Relaxed surfaces of GaAl4As5 (Imm2)

Miller indices refer to the conventional cell with roughly a = 4.0 Å, b = 20.1 Å, c = 5.7 Å. A slab's termination, or an adsorbate's site, needn't be the most stable one. Unless it was free, the lattice is the bulk crystal's, which may come from another functional.

A (010) slab (8 Al, 10 As and 2 Ga atoms), relaxed in r2SCAN with the first 8 atoms held:
20
Lattice="4.014 0 0 0 5.6744 0 0 0 32.0046" pbc="T T F"
Al 0 0.002 12.993
As 2.007 1.42 12.99
Al 2.007 2.837 14.999
As 0 4.254 14.998
As 2.007 1.42 17.005
Ga 0 5.672 17.005
Al 2.007 2.837 19.011
As 0 4.254 19.013
As 0 4.425 6.757
Ga 2.007 3.257 7.442
Al 0 5.663 8.893
As 2.007 1.406 8.999
Al 2.007 2.853 11.004
As 0 4.281 10.964
Al 0 0.016 20.996
As 2.007 1.445 21.04
As 0 4.247 23.007
Al 2.007 2.825 23.112
Al 0 0.427 24.559
As 2.007 1.585 25.237

A (010) slab (8 Al, 10 As and 2 Ga atoms), relaxed in r2SCAN:
20
Lattice="4.014 0 0 0 5.6744 0 0 0 32.0061" pbc="T T F"
As 0 4.355 6.764
Al 2.007 3.202 7.452
Al 0 5.596 8.889
As 2.007 1.341 9
Ga 2.007 2.786 11.015
As 0 4.221 10.96
As 2.007 1.36 13.008
Al 0 5.618 12.978
Al 2.007 2.79 15.006
As 0 4.206 14.994
As 2.007 1.369 17.012
Al 0 5.627 17
Al 2.007 2.781 19.028
As 0 4.197 18.998
As 2.007 1.384 21.046
Ga 0 5.623 20.991
As 0 4.178 23.006
Al 2.007 2.758 23.118
Al 0 0.364 24.554
As 2.007 1.518 25.242

A (100) slab (24 Al, 30 As and 6 Ga atoms), relaxed in r2SCAN:
60
Lattice="5.6744 0 0 0 20.0704 0 0 0 23.975" pbc="T T F"
As 4.174 10.035 6.746
As 4.195 2.003 6.75
As 4.196 6.021 6.755
As 4.196 14.049 6.755
As 4.195 18.068 6.75
Ga 5.361 0 7.443
Al 5.349 4.013 7.449
Al 5.347 8.035 7.433
Al 5.347 12.035 7.433
Al 5.349 16.057 7.449
Al 2.95 2.007 8.875
Al 2.949 6.026 8.874
Ga 2.944 10.035 8.89
Al 2.949 14.045 8.874
Al 2.95 18.063 8.875
As 1.534 0 9.007
As 1.53 4.016 9.001
As 1.519 8.028 9
As 1.519 12.042 9
As 1.53 16.054 9.001
As 4.332 2.011 10.942
As 4.333 6.019 10.942
As 4.333 14.051 10.942
As 4.332 18.06 10.942
Ga 0.086 0 11.021
Al 0.095 4.013 11.022
Al 0.091 8.027 11.025
As 4.338 10.035 10.952
Al 0.091 12.044 11.025
Al 0.095 16.057 11.022
As 1.5 0 13.023
Al 2.928 2.008 12.95
As 1.496 4.016 13.033
Al 2.933 6.022 12.953
As 1.495 8.024 13.033
Ga 2.923 10.035 12.954
As 1.495 12.046 13.033
Al 2.933 14.049 12.953
As 1.496 16.055 13.033
Al 2.928 18.062 12.95
As 4.356 2.007 14.975
As 4.367 6.019 14.974
As 4.371 10.035 14.968
As 4.367 14.052 14.974
As 4.356 18.063 14.975
Ga 0.107 0 15.085
Al 0.112 4.01 15.101
Al 0.113 8.028 15.1
Al 0.113 12.042 15.1
Al 0.112 16.061 15.101
Al 2.51 2 16.542
Al 2.512 6.022 16.526
Ga 2.524 10.035 16.532
Al 2.512 14.048 16.526
Al 2.51 18.07 16.542
As 1.337 0 17.229
As 1.358 4.014 17.22
As 1.358 8.032 17.225
As 1.358 12.038 17.225
As 1.358 16.056 17.22

A (152) slab (24 Al, 30 As and 6 Ga atoms), relaxed in r2SCAN with the first 20 atoms held:
60
Lattice="9.8309 0 0 3.2792 11.5868 0 0 0 23.9777" pbc="T T F"
Al 3.277 1.157 10.986
As 5.734 1.161 10.987
As 2.458 3.476 10.986
Al 9.831 3.479 10.988
Al 6.553 5.796 10.985
As 9.01 5.795 10.983
Ga 3.275 8.113 10.983
As 5.735 8.112 10.986
Al 9.831 10.429 10.984
As 12.287 10.431 10.984
Al -0.001 -0.001 12.992
As 2.456 0.002 12.994
Al 6.553 2.32 12.994
As 9.011 2.317 12.992
Al 3.275 4.638 12.992
As 5.732 4.637 12.99
As 2.457 6.954 12.992
Ga 9.828 6.955 12.99
Al 6.553 9.271 12.991
As 9.01 9.273 12.99
As 5.824 1.28 6.764
As 2.541 3.593 6.77
As 9.094 5.91 6.768
As 5.821 8.239 6.754
As 12.368 10.547 6.767
Al 3.509 1.482 7.434
Al 10.06 3.8 7.438
Al 6.78 6.124 7.427
Al 3.508 8.432 7.432
Ga 10.052 10.748 7.433
Al 6.528 2.284 8.907
Al 3.25 4.598 8.906
Al 9.804 6.915 8.902
Ga 6.527 9.233 8.906
Al 13.083 11.546 8.905
As 8.991 2.287 8.991
As 5.714 4.61 8.985
As 2.435 6.921 8.984
As 8.99 9.237 8.995
As 5.714 11.559 8.986
As 5.711 1.133 14.991
As 2.433 3.448 14.984
As 8.991 5.76 14.99
As 5.711 8.083 14.987
As 12.267 10.402 14.992
Al 3.248 1.124 15.077
Al 9.801 3.436 15.076
Ga 6.529 5.759 15.064
Al 3.248 8.077 15.069
Al 9.804 10.392 15.074
Al 0.227 0.33 16.545
Al 6.779 2.643 16.548
Al 10.055 7.279 16.536
Al 6.783 9.592 16.542
Ga 3.503 4.951 16.551
As 2.538 0.116 17.209
As 9.091 2.44 17.214
As 5.821 4.767 17.22
As 2.54 7.07 17.206
As 9.095 9.389 17.209

A (110) slab (24 Al, 30 As and 6 Ga atoms), relaxed in r2SCAN:
60
Lattice="5.6744 0 0 0 20.4679 0 0 0 25.7481" pbc="T T F"
As 4.016 1.879 7.196
As 2.253 11.551 7.623
Ga 4.759 20.016 7.727
As 1.651 16.054 7.843
As 3.984 5.891 7.877
Al 5.161 3.745 8.204
Al 2.793 13.922 8.27
Al 3.005 18.108 8.506
Al 5.092 7.805 8.828
As 4.117 10.159 8.902
As 1.35 19.965 8.867
Al 2.707 1.539 9.229
Al 0.374 11.726 9.341
As 4.682 13.763 9.747
As 1.337 3.538 9.76
Al 0.344 15.824 9.94
Al 2.733 5.566 9.981
As 1.326 7.6 10.418
As 4.416 17.658 10.474
Ga 0.042 19.677 10.925
Ga 2.881 9.52 10.975
As 4.177 1.156 11.269
As 1.575 11.478 11.439
Al 5.566 3.135 11.728
Al 3.146 13.394 11.724
As 4.132 5.15 12.024
As 1.631 15.325 11.997
Al 2.969 17.305 12.401
Al 5.658 7.06 12.467
As 4.338 9.065 12.884
As 1.501 19.276 12.864
Al 2.821 0.812 13.281
Al 0.132 11.035 13.348
As 1.294 2.722 13.724
As 4.468 13.015 13.751
Al 2.729 4.738 14.02
Al 0.309 14.946 14.024
As 4.412 16.862 14.309
As 1.34 6.717 14.479
Ga 2.879 8.663 14.823
Ga 0.044 18.821 14.774
As 4.164 0.272 15.331
As 1.579 10.682 15.274
Al 5.57 2.306 15.767
Al 3.181 12.517 15.809
As 4.174 4.334 15.988
As 1.845 14.577 16.002
Al 3.211 16.614 16.407
Al 5.544 6.333 16.519
As 1.28 18.181 16.846
Al 2.255 0.068 16.92
As 4.187 8.376 16.881
Al 0.168 10.232 17.242
Al 2.323 4.127 17.545
Al 5.63 14.418 17.478
As 1.147 1.981 17.871
As 4.488 12.286 17.905
Ga 1.922 8.324 18.021
As 5.09 16.789 18.125
As 1.178 5.993 18.552
